Relaxed point defects in LiCuZnGeS4 (I-4)

Each is one defect in a periodic cell, named by the atoms that it adds and removes. Nearby atoms may have rearranged, and its site needn't be the most stable one. Unless it was free, the lattice is the bulk crystal's, which may come from another functional.

Li in place of one Zn atom (Cu16Ge16Li17S64Zn15, charge -1), relaxed in r2SCAN:
128
Lattice="10.558 10.558 0 -10.558 10.558 0 0 10.558 10.9189" pbc="T T T"
Li -5.282 5.291 0
Li 0.003 5.282 0.035
Li 5.277 5.281 0.004
Cu -2.643 7.92 0
Cu 2.639 7.913 0.011
Li -5.275 10.563 0
Li 5.28 10.572 0.003
Cu -7.902 13.187 0.029
Cu 7.902 13.2 0.028
Cu -2.64 18.474 0.01
Cu 2.643 18.469 0
Li -0.002 21.13 0.035
S -1.432 4.01 1.364
S -3.906 6.616 1.389
S 1.417 6.588 1.412
S -6.642 9.222 1.384
S -1.393 9.255 1.386
S 3.883 9.261 1.386
S -9.12 11.828 1.373
S 6.675 11.847 1.407
S -3.871 11.866 1.394
S 1.401 11.864 1.394
S -6.667 14.549 1.404
S -1.393 14.532 1.389
S 3.879 14.529 1.387
S -3.876 17.136 1.39
S 1.402 17.139 1.391
S -1.407 19.806 1.405
Li -0.001 2.64 2.727
Ge -2.64 5.276 2.683
Zn -0.003 7.898 2.734
Zn 5.278 7.914 2.728
Ge -2.639 10.549 2.731
Ge -7.915 10.552 2.683
Ge 2.641 10.554 2.735
Zn -5.293 13.195 2.734
Zn -0.003 13.192 2.734
Zn 5.29 13.191 2.733
Ge -2.64 15.835 2.735
Ge 2.64 15.833 2.73
Zn 0.002 18.487 2.735
Zn 5.277 18.47 2.74
Ge -7.914 15.834 2.781
Ge -2.638 21.111 2.777
S -1.356 6.522 4.062
S -3.943 9.317 4.075
S 1.326 9.323 4.072
S -6.611 11.782 4.059
S -1.337 11.797 4.077
S 3.937 11.798 4.081
S -9.191 14.63 4.091
S -3.944 14.597 4.074
S 1.328 14.595 4.07
S 6.604 14.612 4.052
S -6.585 17.106 4.082
S -1.334 17.072 4.079
S 3.932 17.074 4.081
S -3.977 19.848 4.073
S 1.35 19.871 4.055
S -1.369 22.32 4.092
Cu 0.003 5.286 5.437
Li -7.926 13.2 5.425
Li 7.929 13.207 5.422
Cu -0.005 21.1 5.436
Li -2.632 7.924 5.461
Li 2.642 7.928 5.462
Cu -5.279 10.555 5.457
Cu 0 10.558 5.472
Li -2.636 13.205 5.469
Li 2.638 13.207 5.469
Cu -5.273 15.836 5.467
Cu 0.001 15.831 5.471
Cu 5.281 15.835 5.457
Li -2.642 18.483 5.462
Li 2.634 18.487 5.46
Cu -5.281 21.111 5.466
S -6.522 14.494 6.835
S -9.325 17.18 6.846
S 6.522 17.173 6.845
S -1.222 19.771 6.85
S 4.045 19.782 6.849
S 1.239 22.442 6.833
S -4.026 22.459 6.831
S -1.232 25.068 6.836
S -1.239 9.228 6.862
S -4.038 11.89 6.85
S 1.243 11.894 6.863
S -1.234 14.502 6.866
S 4.049 14.506 6.855
S -4.027 17.165 6.861
S 1.25 17.167 6.857
S -6.52 19.788 6.863
Ge -5.286 13.199 8.185
Ge 0 13.194 8.216
Zn -7.925 15.828 8.168
Zn -2.639 15.826 8.215
Zn 2.637 15.822 8.203
Ge -10.548 18.479 8.199
Ge -5.28 18.471 8.19
Ge -0.004 18.464 8.199
Ge 5.278 18.472 8.192
Zn -7.919 21.116 8.212
Zn -2.635 21.11 8.167
Zn 2.629 21.111 8.181
Zn 7.916 21.118 8.203
Ge -5.268 23.745 8.185
Ge -0.001 23.75 8.17
Zn -2.634 26.389 8.182
S -1.321 11.962 9.545
S -3.99 14.425 9.536
S -6.596 17.229 9.515
S -1.303 17.23 9.545
S 3.968 17.238 9.534
S -3.973 19.721 9.521
S 1.305 19.711 9.535
S 6.579 19.713 9.54
S -6.578 22.526 9.53
S -1.311 22.515 9.516
S 3.963 22.512 9.521
S -3.972 24.998 9.53
S 1.3 24.992 9.522
S -1.314 27.799 9.526
S 1.31 14.432 9.552
S -9.262 19.723 9.551
Li 0 21.125 10.913
Cu -2.636 23.752 10.917
Cu 2.635 23.752 10.916
Li 0 26.402 10.912

One Cu vacancy (Cu15Ge16Li16S64Zn16, charge -1), relaxed in r2SCAN:
127
Lattice="10.558 10.558 0 -10.558 10.558 0 0 10.558 10.9189" pbc="T T T"
Li 0 0.008 0.002
Li -5.279 5.287 0.005
Li 0.007 5.271 0.011
Li 5.28 5.287 0.004
Cu -7.91 7.913 0.004
Cu -2.643 7.907 0.006
Cu 2.635 7.905 0.007
Cu 7.909 7.919 0.002
Li 0.001 10.567 0.006
Cu -7.908 13.19 0.002
Cu -2.636 13.204 0.007
Cu 2.642 13.204 0.008
Cu 7.91 13.197 0.003
Li -0.006 15.863 0.012
S -1.396 3.966 1.394
S -3.877 6.581 1.408
S 1.405 6.576 1.401
S -1.398 9.247 1.395
S 3.875 9.244 1.394
S -6.652 9.254 1.375
S -9.143 11.86 1.381
S -3.868 11.871 1.4
S 1.407 11.87 1.402
S 6.655 11.865 1.375
S -6.673 14.534 1.391
S -1.396 14.54 1.396
S 3.884 14.538 1.404
S -3.877 17.141 1.396
S 1.403 17.153 1.401
S -1.408 19.816 1.377
Zn -0.002 7.906 2.737
Ge -2.644 10.549 2.737
Ge 2.646 10.557 2.737
Ge 7.931 10.586 2.731
Zn -5.29 13.187 2.741
Zn -0.003 13.2 2.738
Zn 5.287 13.194 2.738
Ge -7.929 15.814 2.745
Ge 2.637 15.845 2.739
Ge 7.921 15.822 2.737
Ge -2.627 15.851 2.744
Zn -5.273 18.476 2.741
Zn 5.265 18.472 2.738
Ge 2.624 21.082 2.735
Zn 0.033 18.539 2.757
Zn -0.037 23.685 2.753
S -1.336 6.51 4.082
S -3.953 9.316 4.079
S 1.331 9.318 4.072
S -6.624 11.796 4.066
S -1.341 11.797 4.079
S 3.943 11.8 4.085
S -9.237 14.572 4.068
S -3.95 14.604 4.067
S 1.326 14.605 4.075
S 6.617 14.591 4.084
S -6.618 17.069 4.074
S -1.332 17.101 4.075
S 3.931 17.083 4.092
S -3.945 19.878 4.057
S 1.304 19.953 4.074
S -1.316 22.278 4.074
Li 2.585 18.526 5.438
Li -2.583 23.722 5.434
Cu 0 10.555 5.464
Li -2.647 13.208 5.462
Li 2.642 13.214 5.465
Cu -5.279 15.834 5.468
Cu 5.279 15.834 5.462
Cu -0.004 15.853 5.465
Li -7.911 18.483 5.462
Li -2.599 18.539 5.492
Li 7.917 18.478 5.465
Cu -5.259 21.117 5.462
Cu 5.259 21.11 5.463
Li 2.599 23.711 5.494
Cu 0.003 26.373 5.465
S -4.043 11.888 6.847
S 1.245 11.893 6.849
S -6.522 14.496 6.845
S -1.237 14.507 6.849
S -9.312 17.168 6.844
S -4.026 17.18 6.838
S -1.235 9.224 6.855
S 4.051 14.503 6.86
S 1.243 17.174 6.864
S 6.516 17.171 6.855
S -6.506 19.787 6.85
S -1.154 19.806 6.852
S 4.017 19.791 6.859
S -4.008 22.443 6.852
S 1.169 22.428 6.857
S -1.233 25.056 6.869
Ge -0.003 13.197 8.191
Zn -2.642 15.841 8.193
Zn 2.633 15.839 8.189
Ge -5.266 18.476 8.19
Ge -0.031 18.484 8.195
Ge 5.261 18.483 8.183
Zn -7.912 21.111 8.193
Zn -2.571 21.075 8.17
Zn 2.571 21.146 8.176
Zn 7.909 21.11 8.193
Ge -5.259 23.739 8.182
Ge 0.032 23.739 8.198
Ge 5.267 23.747 8.192
Zn -2.637 26.381 8.188
Zn 2.638 26.382 8.194
Ge 0.004 29.025 8.191
S -1.316 11.961 9.526
S -3.985 14.438 9.526
S 1.308 14.428 9.534
S -6.582 17.237 9.52
S -1.31 17.21 9.549
S 3.972 17.235 9.531
S -9.252 19.713 9.533
S -3.968 19.716 9.531
S 6.57 19.714 9.532
S -6.579 22.516 9.526
S -1.305 22.527 9.545
S 3.96 22.516 9.529
S -3.981 24.996 9.537
S -1.319 27.802 9.527
S 1.295 19.702 9.552
S 1.3 25.022 9.558
Li -5.262 21.128 10.916
Li 5.262 21.116 10.916
